Relaxed crystal structures

Pb2WO5 (P4mm), relaxed in r2SCAN+rVV10:
{"group": "P4mm", "cell": {"a": 5.776, "c": 4.189}, "sites": [["Pb", "2c", 0.5, 0, 0], ["W", "1a", 0, 0, 0.3944], ["O", "1a", 0, 0, 0.8183], ["O", "4d", 0.2265, 0.2265, 0.2939]]}

Pb2ScNbO6 (Cm), relaxed in r2SCAN+rVV10:
{"group": "Cm", "cell": {"a": 8.188, "b": 8.095, "c": 4.142, "beta": 90.71}, "sites": [["Pb", "4b", 0.201, 0.2263, 0.08], ["Sc", "2a", 0.9666, 0, 0.5208], ["Nb", "2a", 0.4845, 0, 0.5491], ["O", "2a", 0.0114, 0, 0.0059], ["O", "2a", 0.4797, 0, -0.0028], ["O", "2a", 0.2444, 0, 0.4753], ["O", "2a", 0.7206, 0, 0.4824], ["O", "4b", -0.0093, 0.2581, 0.478]]}

Pb2MgWO6 (Cm), relaxed in r2SCAN+rVV10:
{"group": "Cm", "cell": {"a": 8.327, "b": 8.011, "c": 4.011, "beta": 90.82}, "sites": [["Pb", "4b", 0.201, 0.215, 0.08], ["Mg", "2a", 0.9624, 0, 0.5304], ["W", "2a", 0.5018, 0, 0.5693], ["O", "2a", 0.0233, 0, 0.0247], ["O", "2a", 0.4946, 0, 0.0208], ["O", "2a", 0.272, 0, 0.499], ["O", "2a", 0.7221, 0, 0.5137], ["O", "4b", 0.0017, 0.2636, 0.5087]]}

Pb2ZnWO6 (Cm), relaxed in r2SCAN+rVV10:
{"group": "Cm", "cell": {"a": 8.507, "b": 8.094, "c": 3.929, "beta": 91.02}, "sites": [["Pb", "4b", 0.201, 0.2129, 0.08], ["Zn", "2a", 0.9537, 0, 0.5338], ["W", "2a", 0.5062, 0, 0.5641], ["O", "2a", 0.0249, 0, 0.0263], ["O", "2a", 0.5008, 0, 0.0242], ["O", "2a", 0.2827, 0, 0.4979], ["O", "2a", 0.7241, 0, 0.5142], ["O", "4b", 0.0092, 0.265, 0.509]]}

Pb2GaNbO6 (Cm), relaxed in r2SCAN+rVV10:
{"group": "Cm", "cell": {"a": 8.405, "b": 7.785, "c": 3.967, "beta": 90.44}, "sites": [["Pb", "4b", 0.201, 0.2259, 0.08], ["Ga", "2a", 0.9561, 0, 0.5612], ["Nb", "2a", 0.4932, 0, 0.5701], ["O", "2a", 0.0118, 0, 0.0535], ["O", "2a", 0.5002, 0, 0.0555], ["O", "2a", 0.2666, 0, 0.5423], ["O", "2a", 0.7344, 0, 0.5476], ["O", "4b", 0.0069, 0.2446, 0.5496]]}

Pb2CdWO6 (Cm), relaxed in r2SCAN+rVV10:
{"group": "Cm", "cell": {"a": 8.798, "b": 8.25, "c": 4.096, "beta": 90.42}, "sites": [["Pb", "4b", 0.201, 0.2135, 0.08], ["Cd", "2a", 0.9504, 0, 0.5202], ["W", "2a", 0.4999, 0, 0.5326], ["O", "2a", 0.0422, 0, 0.0085], ["O", "2a", 0.4941, 0, -0.0327], ["O", "2a", 0.2844, 0, 0.4467], ["O", "2a", 0.7076, 0, 0.4557], ["O", "4b", 0.0049, 0.2724, 0.4527]]}

LiPbBO3 (P3), relaxed in PBE:
{"group": "P3", "cell": {"a": 5.129, "c": 4.24}, "sites": [["B", "1a", 0, 0, 0], ["Li", "1b", "1/3", "2/3", 0.9261], ["Pb", "1c", "2/3", "1/3", 0.2846], ["O", "3d", 0.2619, -0.017, 0.0009]]}

LiPbBO3 (P3), relaxed in r2SCAN:
{"group": "P3", "cell": {"a": 5.067, "c": 3.98}, "sites": [["B", "1a", 0, 0, 0], ["Li", "1b", "1/3", "2/3", 0.9156], ["Pb", "1c", "2/3", "1/3", 0.309], ["O", "3d", 0.264, -0.0157, 0.0011]]}
